Relaxed structures: Cmcm InBr(010) on Pnma GeS(100)

4 cells of InBr(010) on 5 of GeS(100), with [100] along [001]; the film is strained by −0.8% and −2.0% in the plane and +1.5% along its normal. The learned potential PET-MAD placed the film on the substrate, for up to three pairs of terminations. DFT then relaxed up to 6 Å on each side of the interface, with the rest of the substrate held and the rest of the film rigid, and the same atoms of each slab alone.

The interface (32 Br, 50 Ge, 32 In and 50 S atoms), relaxed in r2SCAN+rVV10:
164
Lattice="0 4.4093 0 -18.0104 0 0 0 0 64" pbc="T T F"
Ge -15.31 2.646 7.428
Ge -11.707 2.646 7.428
Ge -8.105 2.646 7.428
Ge -4.503 2.646 7.428
Ge -0.901 2.646 7.428
S -17.108 4.247 7.738
S -13.505 4.247 7.738
S -9.903 4.247 7.738
S -6.301 4.247 7.738
S -2.699 4.247 7.738
S -15.305 2.056 9.77
S -11.703 2.056 9.77
S -8.101 2.056 9.77
S -4.499 2.056 9.77
S -0.897 2.056 9.77
Ge -17.107 0.457 10.071
Ge -13.505 0.457 10.071
Ge -9.902 0.457 10.071
Ge -6.3 0.457 10.071
Ge -2.698 0.457 10.071
Ge -15.309 3.83 12.792
Ge -11.707 3.83 12.792
Ge -8.105 3.83 12.792
Ge -4.503 3.83 12.792
Ge -0.901 3.83 12.792
S -17.11 2.235 13.088
S -13.508 2.235 13.088
S -9.906 2.235 13.088
S -6.304 2.235 13.088
S -2.702 2.235 13.088
S -15.309 0.03 15.158
S -11.707 0.03 15.158
S -8.105 0.03 15.158
S -4.503 0.03 15.158
S -0.901 0.03 15.158
Ge -17.11 1.626 15.453
Ge -13.508 1.626 15.453
Ge -9.906 1.626 15.453
Ge -6.304 1.626 15.453
Ge -2.702 1.626 15.453
Ge -15.309 2.784 18.052
Ge -11.707 2.784 18.052
Ge -8.105 2.784 18.052
Ge -4.503 2.784 18.052
Ge -0.901 2.784 18.052
S -17.11 4.379 18.347
S -13.508 4.379 18.347
S -9.906 4.379 18.347
S -6.304 4.379 18.347
S -2.702 4.379 18.347
S -15.309 2.174 20.417
S -11.707 2.174 20.417
S -8.105 2.174 20.417
S -4.503 2.174 20.417
S -0.901 2.174 20.417
Ge -17.11 0.579 20.712
Ge -13.508 0.579 20.712
Ge -9.906 0.579 20.712
Ge -6.304 0.579 20.712
Ge -2.702 0.579 20.712
Ge -15.309 3.83 23.311
Ge -11.707 3.83 23.311
Ge -8.105 3.83 23.311
Ge -4.503 3.83 23.311
Ge -0.901 3.83 23.311
S -17.11 2.235 23.607
S -13.508 2.235 23.607
S -9.906 2.235 23.607
S -6.304 2.235 23.607
S -2.702 2.235 23.607
S -15.309 0.03 25.676
S -11.707 0.03 25.676
S -8.105 0.03 25.676
S -4.503 0.03 25.676
S -0.901 0.03 25.676
Ge -17.11 1.626 25.972
Ge -13.508 1.626 25.972
Ge -9.906 1.626 25.972
Ge -6.304 1.626 25.972
Ge -2.702 1.626 25.972
Ge -0.9 2.737 28.627
Ge -15.307 2.706 28.664
Ge -11.705 2.656 28.724
Ge -8.105 2.654 28.725
Ge -4.504 2.702 28.668
S -17.099 4.328 28.902
S -2.713 4.326 28.905
S -9.904 4.247 29.027
S -13.491 4.278 28.975
S -6.32 4.275 28.979
S -15.329 2.112 31.027
S -4.481 2.105 31.031
S -0.899 2.167 30.988
S -11.719 2.024 31.091
S -8.093 2.02 31.093
Ge -17.143 0.536 31.247
Ge -2.663 0.531 31.25
Ge -13.559 0.46 31.327
Ge -6.253 0.455 31.331
Ge -9.908 0.417 31.381
In -16.654 3.45 34.228
In -3.21 3.458 34.227
In -12.138 3.6 34.181
In -7.72 3.606 34.178
Br -0.929 1.3 34.825
Br -14.375 1.378 34.843
Br -5.488 1.386 34.845
Br -9.928 1.454 34.868
Br -16.674 3.574 37.241
Br -12.17 3.599 37.228
Br -7.692 3.6 37.227
Br -3.19 3.575 37.242
In -0.929 1.344 37.844
In -14.412 1.375 37.856
In -9.932 1.404 37.876
In -5.455 1.378 37.858
In -16.688 1.381 40.394
In -12.186 1.381 40.394
In -7.683 1.381 40.394
In -3.181 1.381 40.394
Br -14.432 3.587 41.03
Br -9.929 3.587 41.03
Br -5.426 3.587 41.03
Br -0.924 3.587 41.03
Br -16.683 1.38 43.404
Br -12.181 1.38 43.404
Br -7.678 1.38 43.404
Br -3.176 1.38 43.404
In -14.435 3.592 44.041
In -9.932 3.592 44.041
In -5.429 3.592 44.041
In -0.927 3.592 44.041
In -16.688 3.586 46.591
In -12.186 3.586 46.591
In -7.683 3.586 46.591
In -3.181 3.586 46.591
Br -14.432 1.383 47.227
Br -9.929 1.383 47.227
Br -5.426 1.383 47.227
Br -0.924 1.383 47.227
Br -16.683 3.585 49.6
Br -12.181 3.585 49.6
Br -7.678 3.585 49.6
Br -3.176 3.585 49.6
In -14.435 1.387 50.237
In -9.932 1.387 50.237
In -5.429 1.387 50.237
In -0.927 1.387 50.237
In -16.692 1.368 52.814
In -12.19 1.368 52.814
In -7.687 1.368 52.814
In -3.185 1.368 52.814
Br -14.424 3.581 53.453
Br -9.921 3.581 53.453
Br -5.419 3.581 53.453
Br -0.916 3.581 53.453
Br -16.677 1.372 55.817
Br -12.175 1.372 55.817
Br -7.672 1.372 55.817
Br -3.169 1.372 55.817
In -14.426 3.575 56.472
In -9.923 3.575 56.472
In -5.421 3.575 56.472
In -0.918 3.575 56.472

The strained slab of Cmcm InBr(010) alone (32 Br and 32 In atoms), relaxed in r2SCAN+rVV10:
64
Lattice="0 4.4093 0 -18.0104 0 0 0 0 35.84" pbc="T T F"
In -16.682 3.573 6.769
In -12.18 3.574 6.768
In -7.679 3.571 6.768
In -3.175 3.572 6.767
Br -14.43 1.381 7.42
Br -9.928 1.383 7.422
Br -5.426 1.378 7.42
Br -0.922 1.38 7.42
Br -16.682 3.588 9.784
Br -12.18 3.585 9.782
Br -7.677 3.585 9.784
Br -3.174 3.588 9.782
In -14.44 1.38 10.423
In -9.938 1.378 10.421
In -5.435 1.379 10.421
In -0.931 1.381 10.421
In -16.688 1.383 12.996
In -12.185 1.383 12.996
In -7.682 1.383 12.996
In -3.18 1.383 12.996
Br -14.431 3.589 13.632
Br -9.928 3.589 13.632
Br -5.426 3.589 13.632
Br -0.923 3.589 13.632
Br -16.682 1.381 16.005
Br -12.18 1.381 16.005
Br -7.677 1.381 16.005
Br -3.175 1.381 16.005
In -14.434 3.593 16.642
In -9.931 3.593 16.642
In -5.429 3.593 16.642
In -0.926 3.593 16.642
In -16.688 3.587 19.192
In -12.185 3.587 19.192
In -7.682 3.587 19.192
In -3.18 3.587 19.192
Br -14.431 1.384 19.828
Br -9.928 1.384 19.828
Br -5.426 1.384 19.828
Br -0.923 1.384 19.828
Br -16.682 3.586 22.202
Br -12.18 3.586 22.202
Br -7.677 3.586 22.202
Br -3.175 3.586 22.202
In -14.434 1.389 22.839
In -9.931 1.389 22.839
In -5.429 1.389 22.839
In -0.926 1.389 22.839
In -16.692 1.369 25.415
In -12.189 1.369 25.415
In -7.686 1.369 25.415
In -3.184 1.369 25.415
Br -14.423 3.583 26.055
Br -9.921 3.583 26.055
Br -5.418 3.583 26.055
Br -0.915 3.583 26.055
Br -16.676 1.373 28.418
Br -12.174 1.373 28.418
Br -7.671 1.373 28.418
Br -3.169 1.373 28.418
In -14.425 3.576 29.073
In -9.922 3.576 29.073
In -5.42 3.576 29.073
In -0.917 3.576 29.073
